Relaxed structures from a DFT study of Co at the Σ9 (114)[1-10] symmetric tilt grain boundary in fcc Cu

They can include metastable forms and reference structures, such as a clean host or a free molecule. Learned potentials proposed many of the starting structures, and made any amorphous part.

A periodic cell (CoCu215, net moment 1.9 μB), relaxed in r2SCAN with the first 32 atoms held:
216
Lattice="10.1135 0 0 5.0567 10.727 0 0 0 22.9923" pbc="T T T"
Cu 5.689 7.987 0.037
Cu 8.217 7.987 0.037
Cu 10.745 7.987 0.037
Cu 13.273 7.987 0.037
Cu 3.16 4.641 0.603
Cu 5.689 4.641 0.603
Cu 8.217 4.641 0.603
Cu 10.745 4.641 0.603
Cu 0.632 0.581 1.017
Cu 3.16 0.581 1.017
Cu 5.689 0.581 1.017
Cu 8.217 0.581 1.017
Cu 4.425 6.601 1.585
Cu 6.953 6.601 1.585
Cu 9.481 6.601 1.585
Cu 12.009 6.601 1.585
Cu 0.632 1.237 21.408
Cu 3.16 1.237 21.408
Cu 5.689 1.237 21.408
Cu 8.217 1.237 21.408
Cu 4.425 5.945 21.976
Cu 6.953 5.945 21.976
Cu 9.481 5.945 21.976
Cu 12.009 5.945 21.976
Cu 6.953 10.004 22.389
Cu 9.481 10.004 22.389
Cu 12.009 10.004 22.389
Cu 14.538 10.004 22.389
Cu 1.896 2.623 22.955
Cu 4.425 2.623 22.955
Cu 6.953 2.623 22.955
Cu 9.481 2.623 22.955
Cu 4.425 9.21 2.013
Cu 6.954 9.21 2.013
Cu 9.482 9.209 2.014
Cu 12.01 9.209 2.013
Cu 3.162 2.746 2.145
Cu 5.691 2.745 2.146
Cu 8.219 2.746 2.145
Cu 10.747 2.746 2.146
Cu 3.162 5.034 3.027
Cu 5.691 5.034 3.027
Cu 8.219 5.034 3.027
Cu 10.747 5.034 3.026
Cu 1.897 0.835 3.16
Cu 4.426 0.833 3.159
Cu 6.954 0.833 3.159
Cu 9.483 0.834 3.16
Cu 5.689 7.466 3.577
Cu 8.217 7.466 3.578
Cu 10.746 7.465 3.577
Cu 13.274 7.465 3.578
Cu 1.899 3.261 4.223
Cu 4.427 3.261 4.223
Cu 6.955 3.261 4.223
Cu 9.483 3.261 4.223
Cu 5.691 9.759 4.302
Cu 8.22 9.759 4.305
Cu 10.748 9.758 4.305
Cu 13.277 9.758 4.304
Cu 4.429 5.734 5.044
Cu 6.957 5.734 5.045
Cu 9.486 5.731 5.045
Cu 12.013 5.731 5.045
Cu 3.165 1.407 5.246
Cu 5.693 1.406 5.247
Cu 8.22 1.407 5.246
Cu 10.749 1.41 5.25
Cu 4.43 8.044 5.748
Cu 6.957 8.045 5.749
Cu 9.486 8.042 5.747
Cu 12.014 8.042 5.747
Cu 10.75 3.949 6.249
Cu 3.166 3.953 6.247
Cu 5.694 3.953 6.247
Cu 8.222 3.952 6.248
Cu 9.487 10.353 6.449
Cu 12.014 10.353 6.449
Cu 6.954 10.357 6.451
Cu 14.546 10.356 6.45
Cu 3.167 6.329 7.189
Cu 5.695 6.327 7.19
Cu 8.223 6.329 7.19
Cu 10.752 6.328 7.189
Cu 1.906 2.096 7.274
Cu 4.433 2.099 7.271
Cu 6.958 2.099 7.271
Cu 9.486 2.095 7.274
Cu 5.697 8.62 7.924
Cu 8.223 8.623 7.918
Cu 10.754 8.621 7.917
Cu 13.284 8.623 7.917
Cu 4.432 4.524 8.335
Cu 6.96 4.524 8.335
Cu 9.487 4.529 8.335
Cu 12.019 4.529 8.335
Co 0.639 0.317 8.498
Cu 3.172 0.322 8.469
Cu 5.696 0.323 8.469
Cu 8.22 0.321 8.469
Cu 3.166 2.612 9.35
Cu 8.225 2.612 9.349
Cu 10.752 2.621 9.349
Cu 5.695 2.611 9.35
Cu 4.433 6.872 9.482
Cu 6.962 6.873 9.483
Cu 9.488 6.88 9.48
Cu 12.019 6.879 9.48
Cu 6.967 9.481 9.921
Cu 9.492 9.482 9.915
Cu 12.016 9.482 9.915
Cu 14.54 9.479 9.921
Cu 3.17 4.778 10.478
Cu 5.698 4.776 10.477
Cu 8.226 4.779 10.478
Cu 10.754 4.787 10.475
Cu 0.638 0.724 10.904
Cu 3.166 0.719 10.893
Cu 5.695 0.718 10.894
Cu 8.224 0.719 10.892
Cu 1.903 2.74 11.53
Cu 4.432 2.736 11.532
Cu 6.959 2.736 11.532
Cu 9.488 2.741 11.53
Cu 5.697 8.096 11.461
Cu 8.228 8.09 11.464
Cu 10.753 8.091 11.462
Cu 13.278 8.09 11.464
Cu 4.435 6.078 12.099
Cu 6.96 6.078 12.099
Cu 9.49 6.075 12.103
Cu 12.018 6.075 12.102
Cu 6.958 10.136 12.512
Cu 9.486 10.137 12.511
Cu 12.015 10.137 12.511
Cu 14.542 10.136 12.511
Cu 3.168 4.119 13.081
Cu 5.696 4.119 13.082
Cu 8.224 4.119 13.081
Cu 10.753 4.117 13.084
Cu 3.165 1.51 13.507
Cu 5.694 1.509 13.509
Cu 8.223 1.509 13.506
Cu 10.751 1.509 13.508
Cu 4.432 7.973 13.643
Cu 6.961 7.973 13.643
Cu 9.49 7.974 13.645
Cu 12.016 7.973 13.645
Cu 4.432 5.686 14.524
Cu 6.961 5.686 14.524
Cu 9.489 5.686 14.525
Cu 12.018 5.686 14.525
Cu 5.694 9.887 14.654
Cu 8.222 9.888 14.654
Cu 10.751 9.888 14.654
Cu 13.279 9.887 14.654
Cu 1.904 3.253 15.075
Cu 4.431 3.254 15.074
Cu 6.96 3.254 15.074
Cu 9.488 3.253 15.075
Cu 5.695 7.46 15.721
Cu 8.224 7.461 15.721
Cu 10.752 7.46 15.723
Cu 13.28 7.461 15.722
Cu 1.9 0.961 15.803
Cu 4.428 0.961 15.802
Cu 6.957 0.961 15.802
Cu 9.485 0.961 15.803
Cu 3.167 4.988 16.542
Cu 5.695 4.988 16.541
Cu 8.223 4.988 16.541
Cu 10.752 4.988 16.541
Cu 4.428 9.315 16.743
Cu 6.956 9.315 16.743
Cu 9.485 9.316 16.743
Cu 12.013 9.315 16.743
Cu 3.164 2.678 17.245
Cu 5.692 2.678 17.244
Cu 8.22 2.677 17.245
Cu 10.749 2.678 17.245
Cu 4.428 6.768 17.745
Cu 6.957 6.768 17.745
Cu 9.485 6.767 17.745
Cu 12.014 6.767 17.746
Cu 0.633 0.367 17.949
Cu 3.161 0.367 17.948
Cu 5.689 0.367 17.948
Cu 8.218 0.367 17.949
Cu 4.428 4.395 18.687
Cu 6.956 4.395 18.686
Cu 9.485 4.395 18.686
Cu 12.013 4.395 18.686
Cu 5.689 8.622 18.768
Cu 8.218 8.622 18.767
Cu 10.746 8.622 18.767
Cu 13.274 8.622 18.767
Cu 1.896 2.101 19.415
Cu 4.425 2.101 19.415
Cu 6.952 2.101 19.415
Cu 9.481 2.101 19.415
Cu 3.162 6.195 19.834
Cu 5.69 6.196 19.834
Cu 8.218 6.195 19.834
Cu 10.747 6.195 19.834
Cu 6.952 10.396 19.966
Cu 9.481 10.397 19.966
Cu 12.009 10.396 19.965
Cu 14.537 10.396 19.966
Cu 4.424 8.109 20.846
Cu 6.953 8.109 20.846
Cu 9.481 8.109 20.846
Cu 12.009 8.109 20.846
Cu 3.162 3.846 20.979
Cu 5.69 3.847 20.979
Cu 8.219 3.846 20.979
Cu 10.747 3.847 20.979

A periodic cell (CoCu215, net moment 1.9 μB), relaxed in r2SCAN with the first 32 atoms held:
216
Lattice="10.1135 0 0 5.0567 10.727 0 0 0 22.9923" pbc="T T T"
Cu 5.689 7.987 0.037
Cu 8.217 7.987 0.037
Cu 10.745 7.987 0.037
Cu 13.273 7.987 0.037
Cu 3.16 4.641 0.603
Cu 5.689 4.641 0.603
Cu 8.217 4.641 0.603
Cu 10.745 4.641 0.603
Cu 0.632 0.581 1.017
Cu 3.16 0.581 1.017
Cu 5.689 0.581 1.017
Cu 8.217 0.581 1.017
Cu 4.425 6.601 1.585
Cu 6.953 6.601 1.585
Cu 9.481 6.601 1.585
Cu 12.009 6.601 1.585
Cu 0.632 1.237 21.408
Cu 3.16 1.237 21.408
Cu 5.689 1.237 21.408
Cu 8.217 1.237 21.408
Cu 4.425 5.945 21.976
Cu 6.953 5.945 21.976
Cu 9.481 5.945 21.976
Cu 12.009 5.945 21.976
Cu 6.953 10.004 22.389
Cu 9.481 10.004 22.389
Cu 12.009 10.004 22.389
Cu 14.538 10.004 22.389
Cu 1.896 2.623 22.955
Cu 4.425 2.623 22.955
Cu 6.953 2.623 22.955
Cu 9.481 2.623 22.955
Cu 4.425 9.21 2.015
Cu 6.953 9.211 2.014
Cu 9.482 9.21 2.014
Cu 12.01 9.21 2.014
Cu 3.163 2.746 2.144
Cu 5.691 2.745 2.144
Cu 8.219 2.745 2.144
Cu 10.747 2.746 2.144
Cu 3.162 5.034 3.027
Cu 5.691 5.034 3.026
Cu 8.219 5.034 3.026
Cu 10.747 5.034 3.027
Cu 1.898 0.835 3.16
Cu 4.426 0.833 3.16
Cu 6.955 0.834 3.16
Cu 9.483 0.833 3.16
Cu 5.689 7.466 3.577
Cu 8.217 7.466 3.577
Cu 10.746 7.466 3.578
Cu 13.274 7.466 3.577
Cu 1.898 3.26 4.221
Cu 4.428 3.26 4.221
Cu 6.955 3.26 4.223
Cu 9.482 3.259 4.221
Cu 5.692 9.759 4.306
Cu 8.22 9.759 4.306
Cu 10.749 9.759 4.307
Cu 13.277 9.759 4.307
Cu 4.43 5.734 5.042
Cu 6.957 5.732 5.044
Cu 9.484 5.733 5.042
Cu 12.013 5.733 5.046
Cu 3.164 1.407 5.248
Cu 5.692 1.407 5.249
Cu 8.222 1.407 5.249
Cu 10.75 1.406 5.248
Cu 4.43 8.044 5.748
Cu 6.957 8.043 5.748
Cu 9.485 8.044 5.748
Cu 12.014 8.044 5.748
Cu 3.167 3.953 6.243
Cu 5.695 3.952 6.246
Cu 8.222 3.952 6.247
Cu 10.749 3.952 6.243
Cu 6.958 10.355 6.452
Cu 9.486 10.355 6.452
Cu 12.015 10.354 6.453
Cu 14.543 10.355 6.453
Cu 3.168 6.328 7.189
Cu 5.696 6.327 7.19
Cu 8.222 6.327 7.19
Cu 10.751 6.327 7.189
Cu 1.903 2.102 7.276
Cu 4.43 2.101 7.274
Cu 6.96 2.098 7.272
Cu 9.489 2.1 7.274
Cu 5.698 8.62 7.919
Cu 8.226 8.62 7.919
Cu 10.753 8.621 7.919
Cu 13.283 8.622 7.919
Cu 4.433 4.524 8.336
Cu 6.96 4.524 8.336
Cu 9.488 4.523 8.336
Co 12.018 4.515 8.339
Cu 0.639 0.323 8.471
Cu 3.168 0.323 8.471
Cu 5.696 0.325 8.471
Cu 8.225 0.324 8.471
Cu 3.171 2.608 9.356
Cu 5.697 2.612 9.352
Cu 8.222 2.612 9.352
Cu 10.748 2.608 9.356
Cu 4.431 6.873 9.481
Cu 6.961 6.877 9.483
Cu 9.492 6.873 9.48
Cu 12.018 6.871 9.481
Cu 6.962 9.483 9.913
Cu 9.49 9.483 9.913
Cu 12.018 9.483 9.914
Cu 14.547 9.483 9.913
Cu 3.172 4.777 10.483
Cu 5.699 4.778 10.479
Cu 8.225 4.777 10.479
Cu 10.752 4.777 10.483
Cu 0.639 0.714 10.897
Cu 3.167 0.714 10.897
Cu 5.694 0.717 10.894
Cu 8.224 0.717 10.895
Cu 1.903 2.735 11.533
Cu 4.432 2.732 11.536
Cu 6.96 2.734 11.534
Cu 9.487 2.732 11.536
Cu 5.696 8.097 11.46
Cu 8.226 8.097 11.46
Cu 10.753 8.098 11.462
Cu 13.282 8.098 11.462
Cu 4.435 6.08 12.101
Cu 6.962 6.08 12.099
Cu 9.489 6.08 12.101
Cu 12.019 6.08 12.1
Cu 6.958 10.137 12.515
Cu 9.487 10.139 12.515
Cu 12.014 10.14 12.513
Cu 14.542 10.139 12.515
Cu 3.168 4.12 13.082
Cu 5.696 4.12 13.08
Cu 8.225 4.12 13.08
Cu 10.752 4.12 13.082
Cu 3.165 1.51 13.51
Cu 5.694 1.51 13.512
Cu 8.222 1.51 13.511
Cu 10.751 1.51 13.51
Cu 4.432 7.975 13.644
Cu 6.96 7.974 13.643
Cu 9.488 7.975 13.643
Cu 12.017 7.975 13.643
Cu 4.432 5.687 14.525
Cu 6.961 5.687 14.523
Cu 9.489 5.687 14.525
Cu 12.017 5.687 14.524
Cu 5.694 9.888 14.657
Cu 8.222 9.887 14.657
Cu 10.751 9.887 14.657
Cu 13.278 9.888 14.657
Cu 1.903 3.255 15.073
Cu 4.432 3.255 15.075
Cu 6.96 3.255 15.073
Cu 9.488 3.255 15.074
Cu 5.695 7.462 15.721
Cu 8.223 7.462 15.721
Cu 10.751 7.462 15.722
Cu 13.28 7.462 15.722
Cu 1.899 0.961 15.803
Cu 4.428 0.962 15.803
Cu 6.956 0.962 15.804
Cu 9.485 0.962 15.803
Cu 3.166 4.989 16.541
Cu 5.695 4.989 16.541
Cu 8.223 4.989 16.541
Cu 10.751 4.989 16.541
Cu 4.427 9.316 16.745
Cu 6.956 9.316 16.745
Cu 9.484 9.316 16.745
Cu 12.013 9.316 16.745
Cu 3.164 2.678 17.244
Cu 5.693 2.678 17.245
Cu 8.22 2.679 17.245
Cu 10.749 2.679 17.244
Cu 4.428 6.768 17.745
Cu 6.957 6.768 17.744
Cu 9.485 6.768 17.745
Cu 12.013 6.768 17.745
Cu 0.632 0.368 17.949
Cu 3.161 0.368 17.949
Cu 5.689 0.368 17.949
Cu 8.217 0.368 17.949
Cu 4.428 4.395 18.686
Cu 6.956 4.395 18.686
Cu 9.484 4.395 18.686
Cu 12.013 4.396 18.686
Cu 5.689 8.622 18.769
Cu 8.217 8.622 18.769
Cu 10.746 8.622 18.769
Cu 13.274 8.622 18.769
Cu 1.896 2.102 19.416
Cu 4.424 2.102 19.415
Cu 6.953 2.102 19.416
Cu 9.481 2.102 19.415
Cu 3.162 6.196 19.834
Cu 5.69 6.196 19.834
Cu 8.218 6.196 19.834
Cu 10.747 6.196 19.834
Cu 6.952 10.397 19.966
Cu 9.48 10.397 19.966
Cu 12.009 10.397 19.966
Cu 14.537 10.397 19.966
Cu 4.424 8.109 20.847
Cu 6.952 8.109 20.847
Cu 9.481 8.109 20.847
Cu 12.009 8.109 20.847
Cu 3.162 3.847 20.979
Cu 5.69 3.847 20.979
Cu 8.219 3.847 20.979
Cu 10.747 3.847 20.979

A periodic cell (CoCu215, net moment 1.9 μB), relaxed in r2SCAN with the first 32 atoms held:
216
Lattice="10.1135 0 0 5.0567 10.727 0 0 0 22.9923" pbc="T T T"
Cu 5.689 7.987 0.037
Cu 8.217 7.987 0.037
Cu 10.745 7.987 0.037
Cu 13.273 7.987 0.037
Cu 3.16 4.641 0.603
Cu 5.689 4.641 0.603
Cu 8.217 4.641 0.603
Cu 10.745 4.641 0.603
Cu 0.632 0.581 1.017
Cu 3.16 0.581 1.017
Cu 5.689 0.581 1.017
Cu 8.217 0.581 1.017
Cu 4.425 6.601 1.585
Cu 6.953 6.601 1.585
Cu 9.481 6.601 1.585
Cu 12.009 6.601 1.585
Cu 0.632 1.237 21.408
Cu 3.16 1.237 21.408
Cu 5.689 1.237 21.408
Cu 8.217 1.237 21.408
Cu 4.425 5.945 21.976
Cu 6.953 5.945 21.976
Cu 9.481 5.945 21.976
Cu 12.009 5.945 21.976
Cu 6.953 10.004 22.389
Cu 9.481 10.004 22.389
Cu 12.009 10.004 22.389
Cu 14.538 10.004 22.389
Cu 1.896 2.623 22.955
Cu 4.425 2.623 22.955
Cu 6.953 2.623 22.955
Cu 9.481 2.623 22.955
Cu 4.425 9.21 2.015
Cu 6.954 9.21 2.014
Cu 9.482 9.21 2.015
Cu 12.01 9.21 2.014
Cu 3.162 2.745 2.145
Cu 5.691 2.745 2.145
Cu 8.219 2.745 2.145
Cu 10.747 2.745 2.146
Cu 3.162 5.033 3.026
Cu 5.691 5.033 3.026
Cu 8.217 5.033 3.026
Cu 10.746 5.033 3.026
Cu 1.898 0.832 3.16
Cu 4.427 0.833 3.16
Cu 6.955 0.833 3.16
Cu 9.483 0.833 3.16
Cu 5.689 7.464 3.577
Cu 8.218 7.465 3.578
Cu 10.746 7.466 3.578
Cu 13.274 7.466 3.578
Cu 1.898 3.259 4.223
Cu 4.428 3.259 4.224
Cu 6.955 3.258 4.224
Cu 9.482 3.259 4.224
Cu 5.691 9.757 4.306
Cu 8.222 9.758 4.306
Cu 10.751 9.758 4.31
Cu 13.277 9.758 4.309
Cu 4.428 5.731 5.043
Cu 6.955 5.731 5.045
Cu 9.483 5.731 5.043
Cu 12.013 5.733 5.042
Cu 3.165 1.406 5.247
Cu 8.221 1.403 5.25
Cu 10.749 1.405 5.247
Cu 5.694 1.403 5.25
Cu 4.431 8.041 5.748
Cu 6.96 8.042 5.747
Cu 9.488 8.042 5.75
Cu 12.016 8.042 5.752
Cu 3.165 3.953 6.246
Cu 5.694 3.952 6.249
Cu 8.221 3.952 6.249
Cu 10.749 3.953 6.245
Cu 6.96 10.353 6.449
Cu 12.018 10.35 6.461
Cu 9.487 10.353 6.452
Cu 14.545 10.352 6.454
Cu 3.166 6.323 7.187
Cu 5.691 6.327 7.19
Cu 8.221 6.329 7.191
Cu 10.749 6.323 7.185
Cu 1.902 2.1 7.269
Cu 4.43 2.099 7.271
Cu 6.96 2.097 7.274
Cu 9.489 2.101 7.271
Cu 5.708 8.62 7.916
Cu 8.231 8.622 7.919
Cu 10.759 8.614 7.93
Cu 13.292 8.614 7.926
Cu 4.431 4.523 8.336
Cu 6.958 4.526 8.337
Cu 9.487 4.527 8.336
Cu 12.015 4.52 8.334
Cu 0.645 0.327 8.468
Cu 3.163 0.328 8.469
Cu 5.69 0.325 8.47
Cu 8.233 0.329 8.472
Cu 3.165 2.614 9.35
Cu 5.695 2.61 9.353
Cu 8.222 2.615 9.352
Cu 10.75 2.614 9.35
Cu 4.427 6.875 9.485
Cu 6.956 6.877 9.482
Cu 9.485 6.879 9.483
Cu 12.014 6.862 9.474
Cu 6.962 9.486 9.915
Cu 9.477 9.495 9.917
Co 12.024 9.511 9.905
Cu 14.561 9.484 9.908
Cu 3.166 4.777 10.478
Cu 5.693 4.778 10.479
Cu 8.223 4.78 10.478
Cu 10.75 4.778 10.479
Cu 0.632 0.72 10.895
Cu 3.156 0.724 10.898
Cu 5.684 0.72 10.901
Cu 8.217 0.718 10.898
Cu 10.755 8.099 11.445
Cu 1.898 2.74 11.532
Cu 4.426 2.74 11.535
Cu 6.956 2.736 11.534
Cu 9.484 2.737 11.535
Cu 5.696 8.098 11.462
Cu 8.223 8.097 11.462
Cu 13.278 8.111 11.456
Cu 4.428 6.085 12.097
Cu 6.958 6.081 12.099
Cu 9.487 6.081 12.098
Cu 12.017 6.086 12.095
Cu 6.955 10.14 12.513
Cu 9.482 10.139 12.516
Cu 14.54 10.141 12.513
Cu 12.01 10.153 12.525
Cu 3.163 4.125 13.081
Cu 5.693 4.123 13.08
Cu 8.221 4.122 13.081
Cu 10.75 4.126 13.08
Cu 3.163 1.512 13.509
Cu 5.69 1.517 13.515
Cu 8.221 1.516 13.515
Cu 10.748 1.512 13.508
Cu 4.432 7.977 13.642
Cu 6.961 7.977 13.643
Cu 9.49 7.976 13.64
Cu 12.016 7.981 13.636
Cu 4.43 5.69 14.522
Cu 6.958 5.689 14.523
Cu 9.486 5.69 14.523
Cu 12.015 5.693 14.521
Cu 5.692 9.89 14.655
Cu 8.222 9.889 14.656
Cu 10.748 9.89 14.66
Cu 13.279 9.89 14.659
Cu 1.9 3.258 15.072
Cu 4.428 3.259 15.074
Cu 6.957 3.258 15.075
Cu 9.487 3.259 15.074
Cu 5.694 7.464 15.721
Cu 8.223 7.464 15.721
Cu 10.751 7.465 15.719
Cu 13.278 7.465 15.719
Cu 1.899 0.964 15.802
Cu 4.426 0.965 15.804
Cu 6.955 0.964 15.803
Cu 9.484 0.965 15.803
Cu 3.164 4.992 16.539
Cu 5.693 4.991 16.54
Cu 8.221 4.991 16.54
Cu 10.75 4.992 16.539
Cu 4.427 9.318 16.746
Cu 6.955 9.318 16.744
Cu 9.482 9.318 16.747
Cu 12.012 9.317 16.746
Cu 3.162 2.681 17.244
Cu 5.69 2.68 17.245
Cu 8.219 2.68 17.244
Cu 10.748 2.681 17.244
Cu 4.426 6.77 17.744
Cu 6.955 6.769 17.745
Cu 9.484 6.77 17.744
Cu 12.012 6.771 17.744
Cu 0.632 0.37 17.949
Cu 3.16 0.37 17.949
Cu 5.689 0.37 17.949
Cu 8.217 0.37 17.949
Cu 4.426 4.397 18.685
Cu 6.954 4.397 18.686
Cu 9.483 4.397 18.685
Cu 12.011 4.397 18.685
Cu 5.688 8.623 18.768
Cu 8.216 8.623 18.769
Cu 10.745 8.624 18.769
Cu 13.274 8.623 18.769
Cu 1.896 2.104 19.416
Cu 4.424 2.103 19.416
Cu 6.952 2.103 19.415
Cu 9.481 2.103 19.416
Cu 3.16 6.197 19.833
Cu 5.688 6.197 19.833
Cu 8.217 6.197 19.834
Cu 10.745 6.197 19.833
Cu 6.951 10.397 19.965
Cu 9.48 10.398 19.966
Cu 12.008 10.397 19.966
Cu 14.536 10.398 19.965
Cu 4.423 8.109 20.846
Cu 6.952 8.109 20.847
Cu 9.48 8.109 20.846
Cu 12.008 8.109 20.847
Cu 3.161 3.848 20.979
Cu 5.689 3.847 20.979
Cu 8.218 3.847 20.979
Cu 10.746 3.848 20.979

A periodic cell (CoCu215, net moment 2 μB), relaxed in r2SCAN with the first 32 atoms held:
216
Lattice="10.1135 0 0 5.0567 10.727 0 0 0 22.9923" pbc="T T T"
Cu 5.689 7.987 0.037
Cu 8.217 7.987 0.037
Cu 10.745 7.987 0.037
Cu 13.273 7.987 0.037
Cu 3.16 4.641 0.603
Cu 5.689 4.641 0.603
Cu 8.217 4.641 0.603
Cu 10.745 4.641 0.603
Cu 0.632 0.581 1.017
Cu 3.16 0.581 1.017
Cu 5.689 0.581 1.017
Cu 8.217 0.581 1.017
Cu 4.425 6.601 1.585
Cu 6.953 6.601 1.585
Cu 9.481 6.601 1.585
Cu 12.009 6.601 1.585
Cu 0.632 1.237 21.408
Cu 3.16 1.237 21.408
Cu 5.689 1.237 21.408
Cu 8.217 1.237 21.408
Cu 4.425 5.945 21.976
Cu 6.953 5.945 21.976
Cu 9.481 5.945 21.976
Cu 12.009 5.945 21.976
Cu 6.953 10.004 22.389
Cu 9.481 10.004 22.389
Cu 12.009 10.004 22.389
Cu 14.538 10.004 22.389
Cu 1.896 2.623 22.955
Cu 4.425 2.623 22.955
Cu 6.953 2.623 22.955
Cu 9.481 2.623 22.955
Cu 4.425 9.21 2.014
Cu 6.953 9.21 2.014
Cu 9.482 9.21 2.014
Cu 12.01 9.21 2.014
Cu 3.162 2.746 2.146
Cu 5.69 2.746 2.145
Cu 8.218 2.746 2.146
Cu 10.747 2.746 2.145
Cu 3.162 5.034 3.027
Cu 5.691 5.034 3.026
Cu 8.219 5.034 3.027
Cu 10.747 5.035 3.027
Cu 1.897 0.834 3.159
Cu 4.426 0.834 3.16
Cu 6.954 0.834 3.16
Cu 9.482 0.834 3.159
Cu 5.689 7.467 3.577
Cu 8.217 7.467 3.577
Cu 10.745 7.467 3.577
Cu 13.273 7.467 3.578
Cu 1.898 3.26 4.223
Cu 4.427 3.261 4.223
Cu 6.954 3.261 4.223
Cu 9.483 3.261 4.223
Cu 5.691 9.76 4.307
Cu 8.22 9.76 4.307
Cu 10.748 9.76 4.308
Cu 13.276 9.76 4.307
Cu 4.428 5.734 5.043
Cu 6.957 5.734 5.043
Cu 9.485 5.735 5.044
Cu 12.013 5.735 5.044
Cu 3.164 1.407 5.248
Cu 5.692 1.407 5.248
Cu 8.22 1.407 5.248
Cu 10.749 1.407 5.248
Cu 4.428 8.045 5.747
Cu 6.958 8.045 5.747
Cu 9.487 8.045 5.75
Cu 12.013 8.046 5.75
Cu 3.165 3.953 6.245
Cu 5.693 3.955 6.247
Cu 8.221 3.954 6.245
Cu 10.75 3.956 6.245
Cu 6.958 10.356 6.452
Cu 9.486 10.355 6.455
Cu 12.014 10.355 6.455
Cu 14.542 10.356 6.452
Cu 3.167 6.33 7.188
Cu 5.695 6.33 7.186
Cu 8.223 6.33 7.189
Cu 10.751 6.33 7.189
Cu 1.902 2.102 7.271
Cu 4.431 2.1 7.272
Cu 6.959 2.1 7.272
Cu 9.488 2.103 7.271
Cu 5.697 8.624 7.917
Cu 8.224 8.624 7.919
Cu 10.754 8.622 7.928
Cu 13.283 8.624 7.92
Cu 4.431 4.527 8.333
Cu 6.96 4.527 8.333
Cu 9.488 4.527 8.333
Cu 12.017 4.527 8.333
Cu 0.639 0.331 8.47
Cu 3.165 0.33 8.47
Cu 5.696 0.327 8.473
Cu 8.226 0.33 8.47
Cu 3.166 2.616 9.349
Cu 8.223 2.616 9.349
Cu 5.695 2.614 9.35
Cu 10.751 2.62 9.351
Cu 4.436 6.877 9.476
Cu 6.957 6.877 9.476
Cu 9.483 6.877 9.478
Cu 12.023 6.878 9.478
Cu 6.957 9.49 9.913
Cu 9.481 9.493 9.916
Cu 12.026 9.494 9.917
Cu 14.55 9.491 9.913
Cu 3.17 4.782 10.475
Cu 5.697 4.78 10.474
Cu 8.224 4.782 10.475
Cu 10.754 4.791 10.477
Cu 0.638 0.725 10.896
Cu 3.164 0.724 10.897
Cu 5.694 0.721 10.9
Cu 8.225 0.724 10.897
Co 10.752 8.055 11.399
Cu 1.902 2.743 11.531
Cu 4.43 2.741 11.53
Cu 6.959 2.741 11.53
Cu 9.487 2.743 11.531
Cu 5.696 8.094 11.458
Cu 8.209 8.091 11.456
Cu 13.297 8.09 11.455
Cu 4.438 6.072 12.103
Cu 6.957 6.072 12.103
Cu 9.481 6.072 12.107
Cu 12.027 6.072 12.106
Cu 6.955 10.139 12.512
Cu 9.484 10.125 12.504
Cu 12.015 10.125 12.504
Cu 14.544 10.139 12.512
Cu 3.169 4.115 13.087
Cu 5.695 4.114 13.086
Cu 8.222 4.115 13.087
Cu 10.752 4.12 13.084
Cu 3.166 1.506 13.508
Cu 5.693 1.504 13.504
Cu 8.22 1.506 13.508
Cu 10.75 1.512 13.508
Cu 4.434 7.973 13.643
Cu 6.958 7.973 13.643
Cu 9.487 7.972 13.632
Cu 12.019 7.972 13.632
Cu 4.431 5.685 14.526
Cu 6.96 5.685 14.527
Cu 9.488 5.686 14.528
Cu 12.017 5.686 14.528
Cu 10.75 9.884 14.648
Cu 5.694 9.888 14.655
Cu 8.221 9.886 14.654
Cu 13.279 9.887 14.654
Cu 1.903 3.253 15.076
Cu 4.432 3.251 15.077
Cu 6.959 3.251 15.077
Cu 9.488 3.253 15.075
Cu 5.695 7.461 15.722
Cu 8.223 7.462 15.72
Cu 10.751 7.464 15.713
Cu 13.28 7.462 15.72
Cu 1.9 0.961 15.803
Cu 4.429 0.957 15.801
Cu 6.955 0.957 15.801
Cu 9.484 0.961 15.803
Cu 3.166 4.988 16.543
Cu 5.694 4.987 16.542
Cu 8.223 4.987 16.543
Cu 10.751 4.988 16.542
Cu 4.427 9.315 16.744
Cu 6.956 9.315 16.744
Cu 9.485 9.315 16.743
Cu 12.012 9.315 16.743
Cu 3.164 2.676 17.244
Cu 5.692 2.676 17.247
Cu 8.22 2.676 17.245
Cu 10.749 2.678 17.246
Cu 4.428 6.768 17.745
Cu 6.956 6.767 17.745
Cu 9.486 6.769 17.742
Cu 12.012 6.769 17.742
Cu 0.632 0.367 17.948
Cu 3.161 0.367 17.948
Cu 5.689 0.366 17.949
Cu 8.217 0.367 17.948
Cu 4.427 4.395 18.687
Cu 6.956 4.394 18.687
Cu 9.484 4.395 18.687
Cu 12.013 4.395 18.687
Cu 5.689 8.622 18.768
Cu 8.218 8.622 18.768
Cu 10.746 8.622 18.768
Cu 13.274 8.622 18.768
Cu 1.896 2.101 19.415
Cu 4.424 2.101 19.416
Cu 6.953 2.101 19.416
Cu 9.481 2.101 19.416
Cu 3.161 6.197 19.833
Cu 5.69 6.195 19.834
Cu 8.218 6.197 19.832
Cu 10.746 6.196 19.832
Cu 6.952 10.396 19.965
Cu 9.48 10.396 19.966
Cu 12.009 10.396 19.966
Cu 14.537 10.396 19.965
Cu 4.424 8.109 20.847
Cu 6.952 8.109 20.846
Cu 9.481 8.109 20.847
Cu 12.009 8.109 20.847
Cu 3.161 3.847 20.98
Cu 5.69 3.847 20.979
Cu 8.218 3.847 20.98
Cu 10.746 3.847 20.979
